Relaxed structures: In0.1875Al0.3125Ga0.5N/GaN on GaN(0001)

Each layer is strained to the substrate's lattice, and an alloy is one quasirandom cell.

A superlattice of the two layers (Al8Ga36In4N48), relaxed in r2SCAN:
96
Lattice="6.364 0 0 -3.182 5.5114 0 0 0 31.315" pbc="T T T"
N 1.728 0.848 0.652
N 4.653 0.845 0.667
N 3.188 3.677 0.739
N 0.012 3.823 0.662
In 0.013 1.837 1.33
Al 3.188 1.826 1.302
Al -1.571 4.604 1.294
Al 1.588 4.602 1.318
N 3.183 1.835 3.212
N -1.578 4.608 3.192
N 1.594 4.601 3.245
N 0.019 1.839 3.439
Ga 4.76 0.933 3.938
Ga -0.015 3.699 3.933
Ga 3.212 3.676 3.869
Ga 1.624 0.902 3.953
N 3.331 3.653 5.818
N 1.609 0.872 5.92
N 4.77 1.032 5.88
N -0.125 3.667 5.873
Ga 0.018 1.86 6.527
Ga 3.178 1.868 6.536
Al -1.59 4.59 6.551
In 1.616 4.576 6.563
N 0.131 1.883 8.509
N 3.058 1.897 8.483
N -1.6 4.632 8.488
N 1.608 4.491 8.654
Al 1.611 0.92 9.15
In 4.762 0.958 9.245
Ga -0.016 3.69 9.209
Ga 3.202 3.669 9.252
N 1.723 0.842 11.067
N -0.012 3.811 11.165
N 3.188 3.664 11.252
N 4.65 0.85 11.35
Al 3.158 1.822 11.848
Al -1.583 4.605 11.804
Al 1.575 4.578 11.842
In 0.043 1.838 11.88
N -1.604 4.597 13.727
N 3.143 1.83 13.756
N 1.569 4.569 13.753
N -0.014 1.829 13.986
Ga 4.725 0.893 14.448
Ga 3.168 3.669 14.415
Ga 1.593 0.895 14.488
Ga -0.022 3.694 14.473
N 1.588 0.901 16.43
N 4.744 0.903 16.407
N -0.018 3.682 16.421
N 3.17 3.668 16.384
Ga -0.02 1.828 17.03
Ga 3.17 1.835 17.057
Ga -1.611 4.582 17.068
Ga 1.58 4.584 17.054
N -0.011 1.83 18.994
N 3.173 1.835 19.011
N -1.604 4.584 19.017
N 1.585 4.585 19.009
Ga 1.579 0.915 19.646
Ga 4.765 0.913 19.647
Ga -0.008 3.665 19.647
Ga 3.172 3.668 19.66
N 1.586 0.914 21.603
N 4.769 0.913 21.603
N -0.004 3.668 21.603
N 3.177 3.669 21.613
Ga -0.004 1.832 22.248
Ga 3.178 1.83 22.248
Ga -1.593 4.589 22.247
Ga 1.585 4.588 22.248
N 0.001 1.833 24.203
N 3.183 1.831 24.204
N -1.588 4.59 24.204
N 1.59 4.59 24.204
Ga 1.591 0.915 24.849
Ga 4.776 0.916 24.848
Ga 0.001 3.669 24.849
Ga 3.183 3.671 24.838
N 1.594 0.918 26.807
N 4.781 0.918 26.805
N 0.006 3.669 26.806
N 3.188 3.672 26.789
Ga 3.188 1.841 27.437
Ga -1.589 4.588 27.438
Ga 1.602 4.588 27.436
Ga 0.006 1.835 27.461
N 0.007 1.836 29.432
N 3.194 1.849 29.387
N -1.591 4.585 29.387
N 1.61 4.588 29.387
Ga 1.621 0.908 30.03
Ga 4.763 0.906 30.036
Ga 0.011 3.697 30.036
Ga 3.19 3.675 30.065

A superlattice of the two layers (Al6Ga38In4N48), relaxed in r2SCAN:
96
Lattice="6.364 0 0 -3.182 5.5114 0 0 0 31.315" pbc="T T T"
N -1.579 4.606 0.637
N 0.018 1.838 0.658
N 3.184 1.837 0.658
N 1.6 4.597 0.695
Ga 1.6 0.915 1.317
Ga 4.785 0.944 1.302
Ga -0.013 3.671 1.299
Ga 3.216 3.673 1.291
N 4.788 1.04 3.245
N -0.124 3.648 3.24
N 3.333 3.651 3.223
N 1.601 0.875 3.287
Ga 0.025 1.857 3.925
Ga 3.184 1.861 3.904
Al -1.582 4.588 3.922
In 1.609 4.58 3.924
N 0.139 1.88 5.894
N 3.067 1.889 5.85
N -1.588 4.629 5.856
N 1.614 4.489 6.016
Al 1.622 0.915 6.518
In 4.768 0.951 6.62
Ga -0.005 3.69 6.581
Ga 3.209 3.666 6.614
N 1.737 0.838 8.425
N 0.001 3.809 8.533
N 3.196 3.662 8.613
N 4.661 0.847 8.724
In 0.061 1.834 9.236
Al 3.165 1.819 9.208
Al -1.574 4.605 9.159
Al 1.585 4.574 9.217
N 3.139 1.827 11.109
N -1.597 4.605 11.071
N 1.577 4.567 11.135
N 0.006 1.827 11.336
Ga 4.734 0.913 11.787
Ga -0.033 3.687 11.824
Ga 3.193 3.662 11.767
Ga 1.6 0.891 11.864
N 4.743 1.014 13.722
N 3.304 3.641 13.72
N 1.587 0.865 13.828
N -0.142 3.656 13.76
Ga -0.027 1.839 14.402
Ga 3.176 1.845 14.428
Al -1.607 4.577 14.431
In 1.589 4.583 14.461
N -1.61 4.584 16.342
N -0.02 1.836 16.38
N 3.17 1.841 16.395
N 1.577 4.59 16.573
Ga 1.574 0.91 17.024
Ga 4.759 0.937 17.082
Ga -0.038 3.663 17.073
Ga 3.189 3.666 17.085
N 1.578 0.914 18.992
N 4.761 0.928 19.029
N -0.025 3.667 19.023
N 3.182 3.668 19.03
Ga 1.578 4.59 19.64
Ga -0.007 1.833 19.662
Ga 3.165 1.832 19.662
Ga -1.602 4.595 19.668
N -0.005 1.835 21.612
N 3.171 1.835 21.613
N -1.599 4.595 21.616
N 1.582 4.591 21.599
Ga 4.765 0.916 22.246
Ga -0.006 3.674 22.248
Ga 3.172 3.674 22.248
Ga 1.583 0.918 22.259
N 1.587 0.919 24.208
N 4.77 0.918 24.199
N -0.003 3.675 24.201
N 3.178 3.675 24.201
Ga -0.005 1.838 24.842
Ga 3.181 1.838 24.842
Ga -1.594 4.591 24.843
Ga 1.588 4.593 24.842
N -0.001 1.839 26.794
N 3.186 1.839 26.794
N -1.59 4.592 26.795
N 1.592 4.595 26.794
Ga 1.593 0.921 27.426
Ga 4.775 0.918 27.438
Ga 0.004 3.676 27.435
Ga 3.182 3.676 27.437
N 1.596 0.924 29.374
N 4.78 0.919 29.393
N 0.01 3.676 29.388
N 3.184 3.677 29.388
Ga 0.01 1.838 30.023
Ga 3.184 1.838 30.023
Ga -1.584 4.6 30.013
Ga 1.597 4.595 30.045
